Relaxed structures from a DFT study of these cases:
- Cr on Ni's site in NiAl (Pm-3m)
- Cr on Al's site in NiAl (Pm-3m)

They can include metastable forms and reference structures, such as a clean host or a free molecule. Learned potentials proposed many of the starting structures, and made any amorphous part.

A periodic cell (Al108CrNi107, net moment 3.6 μB), relaxed in r2SCAN:
216
Lattice="8.5921 8.5921 8.5921 -8.5921 8.5921 -8.5921 -8.5921 -8.5921 8.5921" pbc="T T T"
Al -7.112 7.112 -7.112
Ni -8.592 5.711 -5.711
Ni -5.712 5.712 -5.712
Ni -5.711 8.592 -5.711
Al -10.025 4.29 -4.29
Al -7.159 4.29 -4.29
Al -4.296 4.296 -4.296
Al -7.159 7.159 -4.293
Al -4.29 7.159 -4.29
Al -4.29 10.025 -4.29
Ni -11.455 2.862 -2.862
Ni -8.592 2.861 -2.861
Ni -5.729 2.862 -2.862
Ni -2.88 2.88 -2.88
Ni -8.592 5.728 -2.864
Ni -5.73 5.73 -2.863
Ni -2.862 5.729 -2.862
Ni -5.728 8.592 -2.864
Ni -2.861 8.592 -2.861
Ni -2.862 11.455 -2.862
Al -1.48 1.48 -1.48
Al -12.885 1.433 -1.433
Al -10.026 1.43 -1.43
Al -7.159 1.43 -1.43
Al -4.299 1.433 -1.433
Al -10.023 4.296 -1.431
Al -7.161 4.296 -1.431
Al -4.302 4.302 -1.433
Al -1.433 4.299 -1.433
Al -7.163 7.163 -1.434
Al -4.296 7.161 -1.431
Al -1.43 7.159 -1.43
Al -4.296 10.023 -1.431
Al -1.43 10.026 -1.43
Al -1.433 12.886 -1.433
Ni -14.367 0 0
Ni -11.476 0 0
Ni -8.592 0 0
Ni -5.708 0 0
Ni -2.817 0 0
Cr 0 0 0
Ni 0 2.817 0
Ni -11.457 2.864 0
Ni -8.592 2.861 0
Ni -5.728 2.864 0
Ni -2.881 2.881 0
Ni -8.592 5.731 0
Ni -5.731 5.731 0
Ni -2.864 5.728 0
Ni 0 5.708 0
Ni -5.731 8.592 0
Ni -2.861 8.592 0
Ni 0 8.592 0
Ni -2.864 11.457 0
Ni 0 11.476 0
Ni 0 14.367 0
Al -12.885 -1.433 1.433
Al -10.026 -1.43 1.43
Al -7.159 -1.43 1.43
Al -4.299 -1.433 1.433
Al -12.886 1.433 1.433
Al -10.026 1.43 1.43
Al -7.159 1.43 1.43
Al -4.299 1.433 1.433
Al -10.023 4.296 1.431
Al -7.161 4.296 1.431
Al -4.302 4.302 1.433
Al -1.433 4.299 1.433
Al 1.433 4.299 1.433
Al -7.163 7.163 1.434
Al -4.296 7.161 1.431
Al -1.43 7.159 1.43
Al 1.43 7.159 1.43
Al -4.296 10.023 1.431
Al -1.43 10.026 1.43
Al 1.43 10.026 1.43
Al -1.433 12.886 1.433
Al 1.433 12.886 1.433
Al -1.48 -1.48 1.48
Al -1.48 1.48 1.48
Al 1.48 1.48 1.48
Ni 0 0 2.817
Ni -11.455 -2.862 2.862
Ni -8.592 -2.861 2.861
Ni -5.729 -2.862 2.862
Ni -2.88 -2.88 2.88
Ni -11.457 0 2.864
Ni -8.592 0 2.861
Ni -5.728 0 2.864
Ni -2.881 0 2.881
Ni -11.455 2.862 2.862
Ni -8.592 2.861 2.861
Ni -5.729 2.862 2.862
Ni -2.88 2.88 2.88
Ni 0 2.881 2.881
Ni 2.88 2.88 2.88
Ni -8.592 5.728 2.864
Ni -5.73 5.73 2.863
Ni -2.862 5.729 2.862
Ni 0 5.728 2.864
Ni 2.862 5.729 2.862
Ni -5.728 8.592 2.864
Ni -2.861 8.592 2.861
Ni 0 8.592 2.861
Ni 2.861 8.592 2.861
Ni -2.862 11.455 2.862
Ni 0 11.457 2.864
Ni 2.862 11.455 2.862
Al -10.025 -4.29 4.29
Al -7.159 -4.29 4.29
Al -4.296 -4.296 4.296
Al -10.023 -1.431 4.296
Al -7.161 -1.431 4.296
Al -4.302 -1.433 4.302
Al -1.433 -1.433 4.299
Al -10.023 1.431 4.296
Al -7.161 1.431 4.296
Al -4.302 1.433 4.302
Al -1.433 1.433 4.299
Al 1.433 1.433 4.299
Al -10.025 4.29 4.29
Al -7.159 4.29 4.29
Al -4.296 4.296 4.296
Al -1.433 4.302 4.302
Al 1.433 4.302 4.302
Al 4.296 4.296 4.296
Al -7.159 7.159 4.293
Al -4.29 7.159 4.29
Al -1.431 7.161 4.296
Al 1.431 7.161 4.296
Al 4.29 7.159 4.29
Al -4.29 10.025 4.29
Al -1.431 10.023 4.296
Al 1.431 10.023 4.296
Al 4.29 10.025 4.29
Ni -8.592 -5.711 5.711
Ni -5.712 -5.712 5.712
Ni -8.592 -2.864 5.728
Ni -5.73 -2.863 5.73
Ni -2.862 -2.862 5.729
Ni -8.592 0 5.731
Ni -5.731 0 5.731
Ni -2.864 0 5.728
Ni 0 0 5.708
Ni -8.592 2.864 5.728
Ni -5.73 2.863 5.73
Ni -2.862 2.862 5.729
Ni 0 2.864 5.728
Ni 2.862 2.862 5.729
Ni -8.592 5.711 5.711
Ni -5.712 5.712 5.712
Ni -2.863 5.73 5.73
Ni 0 5.731 5.731
Ni 2.863 5.73 5.73
Ni 5.712 5.712 5.712
Ni -5.711 8.592 5.711
Ni -2.864 8.592 5.728
Ni 0 8.592 5.731
Ni 2.864 8.592 5.728
Ni 5.711 8.592 5.711
Al -7.112 -7.112 7.112
Al -7.112 7.112 7.112
Al 7.112 7.112 7.112
Al -7.159 -4.293 7.159
Al -4.29 -4.29 7.159
Al -7.163 -1.434 7.163
Al -4.296 -1.431 7.161
Al -1.43 -1.43 7.159
Al -7.163 1.434 7.163
Al -4.296 1.431 7.161
Al -1.43 1.43 7.159
Al 1.43 1.43 7.159
Al -7.159 4.293 7.159
Al -4.29 4.29 7.159
Al -1.431 4.296 7.161
Al 1.431 4.296 7.161
Al 4.29 4.29 7.159
Al -4.293 7.159 7.159
Al -1.434 7.163 7.163
Al 1.434 7.163 7.163
Al 4.293 7.159 7.159
Ni -5.711 -5.711 8.592
Ni -5.728 -2.864 8.592
Ni -2.861 -2.861 8.592
Ni -5.731 0 8.592
Ni -2.861 0 8.592
Ni 0 0 8.592
Ni -5.728 2.864 8.592
Ni -2.861 2.861 8.592
Ni 0 2.861 8.592
Ni 2.861 2.861 8.592
Ni -5.711 5.711 8.592
Ni -2.864 5.728 8.592
Ni 0 5.731 8.592
Ni 2.864 5.728 8.592
Ni 5.711 5.711 8.592
Al -4.29 -4.29 10.025
Al -4.296 -1.431 10.023
Al -1.43 -1.43 10.026
Al -4.296 1.431 10.023
Al -1.43 1.43 10.026
Al 1.43 1.43 10.026
Al -4.29 4.29 10.025
Al -1.431 4.296 10.023
Al 1.431 4.296 10.023
Al 4.29 4.29 10.025
Ni -2.862 -2.862 11.455
Ni -2.864 0 11.457
Ni 0 0 11.476
Ni -2.862 2.862 11.455
Ni 0 2.864 11.457
Ni 2.862 2.862 11.455
Al -1.433 -1.433 12.886
Al -1.433 1.433 12.886
Al 1.433 1.433 12.886
Ni 0 0 14.367

A periodic cell (Al107CrNi108, net moment 4 μB), relaxed in r2SCAN:
216
Lattice="8.5921 8.5921 8.5921 -8.5921 8.5921 -8.5921 -8.5921 -8.5921 8.5921" pbc="T T T"
Al -7.16 7.187 -7.16
Ni -8.591 5.729 -5.729
Ni -5.729 5.729 -5.729
Ni -5.705 8.569 -5.705
Al -10.023 4.296 -4.297
Al -7.16 4.296 -4.296
Al -4.297 4.296 -4.297
Al -7.16 7.155 -4.291
Al -4.29 7.154 -4.29
Al -4.291 10.024 -4.291
Ni -8.592 2.864 -2.864
Ni -5.728 2.864 -2.864
Ni -8.593 5.724 -2.86
Ni -5.728 5.724 -2.86
Ni -2.864 5.728 -2.864
Ni -5.729 8.593 -2.865
Ni -2.86 8.592 -2.86
Ni -2.86 11.457 -2.86
Al -10.024 1.432 -1.432
Al -7.16 1.432 -1.432
Al -4.296 1.432 -1.432
Al -10.024 4.295 -1.431
Al -7.16 4.294 -1.429
Al -4.296 4.295 -1.431
Al -1.438 4.302 -1.438
Al -7.16 7.16 -1.432
Al -4.297 7.161 -1.432
Al -1.431 7.16 -1.431
Al -4.296 10.024 -1.432
Al -1.429 10.024 -1.429
Al -1.431 12.888 -1.431
Ni -11.457 0.001 0.001
Ni -8.595 0.001 0.001
Ni -5.726 0.001 0.001
Ni -2.863 0.001 0.001
Ni -11.457 2.863 0.001
Ni -8.595 2.863 0.001
Ni -5.726 2.863 0.001
Ni -2.863 2.863 0.001
Ni -0.023 2.887 -0.023
Ni -8.592 5.728 0
Ni -5.728 5.728 0
Ni -2.868 5.732 0
Ni 0.001 5.727 0.001
Ni -5.729 8.594 -0.002
Ni -2.864 8.592 0
Ni 0.001 8.59 0.001
Ni -2.864 11.456 0
Ni 0.001 11.459 0.001
Ni 0.001 14.321 0.001
Al -10.024 -1.432 1.432
Al -7.16 -1.432 1.432
Al -4.296 -1.432 1.432
Al -12.915 1.432 1.432
Al -10.03 1.432 1.432
Al -7.16 1.432 1.432
Al -4.291 1.432 1.432
Al -1.405 1.432 1.432
Cr 1.432 1.432 1.432
Al -10.024 4.296 1.432
Al -7.16 4.296 1.432
Al -4.296 4.296 1.432
Al -1.437 4.301 1.432
Al 1.432 4.27 1.432
Al -7.16 7.161 1.432
Al -4.299 7.163 1.432
Al -1.432 7.16 1.432
Al 1.432 7.155 1.432
Al -4.296 10.024 1.432
Al -1.432 10.024 1.432
Al 1.432 10.024 1.432
Al -1.432 12.888 1.432
Al 1.432 12.894 1.432
Ni -8.592 -2.864 2.864
Ni -5.728 -2.864 2.864
Ni -11.457 0.001 2.863
Ni -8.595 0.001 2.863
Ni -5.726 0.001 2.863
Ni -2.863 0.001 2.863
Ni -0.023 -0.023 2.887
Ni -11.457 2.863 2.863
Ni -8.595 2.863 2.863
Ni -5.726 2.863 2.863
Ni -2.863 2.863 2.863
Ni -0.023 2.887 2.887
Ni 2.887 2.887 2.887
Ni -8.592 5.728 2.864
Ni -5.728 5.728 2.864
Ni -2.868 5.732 2.864
Ni 0.001 5.727 2.863
Ni 2.863 5.727 2.863
Ni -5.729 8.594 2.867
Ni -2.864 8.592 2.864
Ni 0.001 8.59 2.863
Ni 2.863 8.59 2.863
Ni -2.864 11.456 2.864
Ni 0.001 11.459 2.863
Ni 2.863 11.459 2.863
Al -10.023 -4.297 4.296
Al -7.16 -4.296 4.296
Al -4.297 -4.297 4.296
Al -10.024 -1.431 4.295
Al -7.16 -1.429 4.294
Al -4.296 -1.431 4.295
Al -1.438 -1.438 4.302
Al -10.024 1.432 4.296
Al -7.16 1.432 4.296
Al -4.296 1.432 4.296
Al -1.437 1.432 4.301
Al 1.432 1.432 4.27
Al -10.024 4.295 4.295
Al -7.16 4.294 4.294
Al -4.296 4.295 4.295
Al -1.438 4.302 4.302
Al 1.432 4.301 4.301
Al 4.302 4.302 4.302
Al -7.16 7.16 4.296
Al -4.297 7.161 4.296
Al -1.431 7.16 4.295
Al 1.432 7.16 4.296
Al 4.295 7.16 4.295
Al -4.296 10.024 4.296
Al -1.429 10.024 4.294
Al 1.432 10.024 4.296
Al 4.294 10.024 4.294
Ni -8.591 -5.729 5.729
Ni -5.729 -5.729 5.729
Ni -8.593 -2.86 5.724
Ni -5.728 -2.86 5.724
Ni -2.864 -2.864 5.728
Ni -8.592 0 5.728
Ni -5.728 0 5.728
Ni -2.868 0 5.732
Ni 0.001 0.001 5.727
Ni -8.592 2.864 5.728
Ni -5.728 2.864 5.728
Ni -2.868 2.864 5.732
Ni 0.001 2.863 5.727
Ni 2.863 2.863 5.727
Ni -8.593 5.724 5.724
Ni -5.728 5.724 5.724
Ni -2.864 5.728 5.728
Ni 0 5.732 5.732
Ni 2.864 5.732 5.732
Ni 5.728 5.728 5.728
Ni -5.729 8.593 5.729
Ni -2.86 8.592 5.724
Ni 0 8.592 5.728
Ni 2.864 8.592 5.728
Ni 5.724 8.592 5.724
Ni -2.86 11.457 5.724
Ni 5.724 11.457 5.724
Al -7.16 -7.16 7.187
Al -7.16 -4.291 7.155
Al -4.29 -4.29 7.154
Al -7.16 -1.432 7.16
Al -4.297 -1.432 7.161
Al -1.431 -1.431 7.16
Al -7.16 1.432 7.161
Al -4.299 1.432 7.163
Al -1.432 1.432 7.16
Al 1.432 1.432 7.155
Al -7.16 4.296 7.16
Al -4.297 4.296 7.161
Al -1.431 4.295 7.16
Al 1.432 4.296 7.16
Al 4.295 4.295 7.16
Al -7.16 7.155 7.155
Al -4.29 7.154 7.154
Al -1.432 7.161 7.161
Al 1.432 7.163 7.163
Al 4.296 7.161 7.161
Al 7.154 7.154 7.154
Al -4.291 10.024 7.155
Al 7.155 10.024 7.155
Ni -5.705 -5.705 8.569
Ni -5.729 -2.865 8.593
Ni -2.86 -2.86 8.592
Ni -5.729 -0.002 8.594
Ni -2.864 0 8.592
Ni 0.001 0.001 8.59
Ni -5.729 2.867 8.594
Ni -2.864 2.864 8.592
Ni 0.001 2.863 8.59
Ni 2.863 2.863 8.59
Ni -5.729 5.729 8.593
Ni -2.86 5.724 8.592
Ni 0 5.728 8.592
Ni 2.864 5.728 8.592
Ni 5.724 5.724 8.592
Ni -5.705 8.569 8.569
Ni 8.569 8.569 8.569
Al -4.291 -4.291 10.024
Al -4.296 -1.432 10.024
Al -1.429 -1.429 10.024
Al -4.296 1.432 10.024
Al -1.432 1.432 10.024
Al 1.432 1.432 10.024
Al -4.296 4.296 10.024
Al -1.429 4.294 10.024
Al 1.432 4.296 10.024
Al 4.294 4.294 10.024
Al -4.291 7.155 10.024
Al 7.155 7.155 10.024
Ni -2.86 -2.86 11.457
Ni -2.864 0 11.456
Ni 0.001 0.001 11.459
Ni -2.864 2.864 11.456
Ni 0.001 2.863 11.459
Ni 2.863 2.863 11.459
Ni -2.86 5.724 11.457
Ni 5.724 5.724 11.457
Al -1.431 -1.431 12.888
Al -1.432 1.432 12.888
Al 1.432 1.432 12.894
Ni 0.001 0.001 14.321
